Relaxed structures: amorphous Hf67Si27Zr6 oxide

A learned potential made each cell by melting and quenching, and DFT then relaxed it at 0 K.

A cell of the glass, with its volume free (Hf22O66Si9Zr2), relaxed in r2SCAN+rVV10:
99
Lattice="10.998 0 0 0 10.998 0 0 0 10.998" pbc="T T T"
Si 3.273 2.063 0.217
O 2.009 5.866 0.315
O 8.561 7.544 0.32
O 4.815 1.703 0.396
O 6.29 9.07 0.486
O 9.209 0.063 0.74
O 3.031 8.881 0.673
Hf 5.81 10.922 0.93
O 10.828 2.454 1.154
O 10.464 5.436 1.167
O 2.395 1.819 1.531
Hf 9.171 3.687 1.549
Si 1.024 5.715 1.583
O 7.996 2.11 1.931
O 10.285 8.585 1.958
Si 8.466 0.585 2.092
Si 3.006 9.692 2.125
O 4.285 10.655 2.149
Hf 8.97 7.008 2.248
O 1.471 10.325 2.21
O 7.179 10.677 2.508
O 1.297 6.942 2.599
Hf 1.059 2.521 2.747
O 1.435 4.503 2.665
O 8.264 5.081 2.715
O 9.356 0.309 3.404
O 10.088 3.228 3.441
O 2.925 8.742 3.425
Hf 0.776 8.849 3.375
O 7.902 8.003 3.508
O 10.196 6.391 3.855
O 0.569 1.352 4.399
Hf 8.135 9.737 4.403
Hf 1.298 5.916 4.495
Hf 9.229 4.816 4.609
O 10.218 9.349 4.679
O 5.456 0.873 4.846
O 2.686 2.581 4.769
O 7.95 3.048 4.914
Hf 9.522 1.714 4.957
O 3.089 5.204 4.965
O 2.561 10.836 5.047
O 1.121 7.756 5.227
O 6.249 9.336 5.219
Si 1.889 1.242 5.363
O 0.127 4.722 5.599
Hf 4.4 10.342 5.619
Si 3.354 3.815 5.746
O 8.217 0.434 5.83
Hf 6.393 2.168 5.844
O 4.911 3.474 6.05
O 8.217 5.749 6.038
Hf 10.611 8.458 6.457
O 8.468 8.948 6.47
O 10.067 2.503 6.612
O 4.276 8.545 6.576
Zr 6.398 7.906 6.676
O 1.505 1.414 6.909
O 2.45 3.834 7.077
O 5.113 6.354 7.269
O 4.111 0.278 7.38
O 0.205 9.988 7.47
O 6.639 1.234 7.646
Hf 0.55 3.392 7.568
Si 8.58 5.614 7.64
O 9.785 7.013 7.644
O 1.478 7.049 7.733
Hf 8.028 10.491 7.881
O 7.526 4.231 8.029
Hf 3.438 7.401 7.966
O 9.918 4.763 8.248
O 6.45 9.221 8.185
O 7.435 6.679 8.283
Hf 1.492 0.103 8.57
O 9.007 1.066 8.829
Zr 5.731 5.144 8.846
Hf 0.15 6.374 8.984
O 2.586 9.313 8.986
Hf 4.921 1.069 9.075
O 0.536 2.016 9.082
O 3.599 5.56 9.142
Hf 7.567 2.481 9.185
O 5.546 3.082 9.175
O 1.168 4.605 9.299
O 8.644 9.321 9.447
O 4.56 7.915 9.605
O 2.901 1.29 9.782
O 6.739 0.799 10.114
Si 2.542 4.87 10.136
Hf 6.962 7.943 10.086
Si 3.665 9.127 10.223
O 4.586 10.435 10.242
O 0.264 10.671 10.168
O 0.199 7.785 10.285
Hf 10.251 1.421 10.439
O 6.32 6.008 10.45
O 8.844 3.105 10.596
O 3.168 3.633 10.878
Hf 9.997 9.138 10.972

A cell of the glass, with its volume free (Hf22O66Si9Zr2), relaxed in r2SCAN+rVV10:
99
Lattice="10.8457 0 0 0 10.8457 0 0 0 10.8457" pbc="T T T"
Zr 8.912 0.565 0.195
O 7.124 10.657 0.419
O 2.093 8.916 0.624
O 4.565 4.277 0.666
O 4.751 9.857 0.664
O 0.461 2.363 0.762
O 9.539 7.762 0.907
O 2.479 0.574 1.433
Si 6.132 10.011 1.502
O 8.659 4.861 1.74
Hf 7.814 6.626 1.721
Si 1.967 9.968 1.828
O 2.1 4.161 1.936
O 1.102 6.71 1.892
O 9.037 1.222 2.109
Si 4.768 3.945 2.225
Hf 1.782 2.272 2.34
O 6.759 8.702 2.29
O 0.323 9.965 2.302
O 6.284 3.416 2.545
Hf 10.723 7.95 2.667
O 5.996 0.163 2.802
O 3.957 2.617 2.844
Hf 8.599 3.248 2.882
O 4.28 5.269 3.122
Hf 2.15 5.654 3.148
O 2.648 9.145 3.055
O 6.787 6.012 3.319
O 10.716 2.631 3.381
O 9.01 7.268 3.368
Hf 10.241 0.557 3.629
O 1.559 0.877 3.925
Hf 5.681 1.901 3.97
O 7.591 2.209 4.316
O 8.567 10.393 4.348
O 0.579 7.319 4.441
O 4.806 8.571 4.402
Hf 6.665 9.639 4.411
O 9.309 4.415 4.453
Si 3.179 8.575 4.463
Hf 5.348 6.532 4.617
O 3.088 6.927 4.573
O 1.574 4.614 4.776
Hf 8.356 6.154 4.944
O 5.355 0.238 5.136
O 6.988 7.765 5.237
O 10.843 9.907 5.186
O 10.247 1.426 5.559
Hf 10.829 3.407 5.587
O 6.771 5.161 5.749
O 2.431 9.252 5.692
O 4.979 2.716 5.77
Hf 1.642 0.322 5.851
O 4.433 5.728 6.241
Hf 0.217 8.103 6.22
O 1.641 2.312 6.39
Hf 2.404 5.516 6.441
O 9.724 6.463 6.405
Hf 9.199 10.725 6.395
O 7.148 10.296 6.528
O 3.38 0.608 6.934
Hf 5.584 4.19 6.994
Hf 5.431 0.798 7.094
O 9.418 3.548 7.098
O 9.281 8.87 7.119
O 0.788 4.587 7.219
O 1.604 7.109 7.201
O 0.454 10.647 7.589
O 6.575 2.442 7.69
O 3.46 4.14 7.838
Hf 2.678 2.236 8.14
Hf 9.937 5.295 8.149
O 8.696 0.675 8.223
Zr 7.461 9.055 8.245
O 6.747 7.248 8.279
Hf 8.345 2.608 8.513
O 7.863 4.783 8.639
O 5.652 10.127 8.555
O 4.45 1.586 8.923
O 0.317 2.056 8.948
O 5.443 5.146 8.961
Si 0.615 0.405 9.103
O 3.083 8.892 9.124
O 9.232 6.814 9.248
Si 6.872 5.957 9.272
O 2.203 0.571 9.413
O 0.504 8.092 9.689
O 10.553 4.394 9.838
O 8.723 9.234 9.824
Hf 4.053 10.495 9.765
O 2.209 3.423 9.921
Hf 3.646 4.873 9.918
Si 9.78 8.018 10.147
Si 2.091 8.061 10.085
Si 0.606 3.137 10.226
O 2.68 6.537 10.179
O 8.46 2.349 10.448
O 10.698 10.689 10.363
O 6.887 6.404 10.807
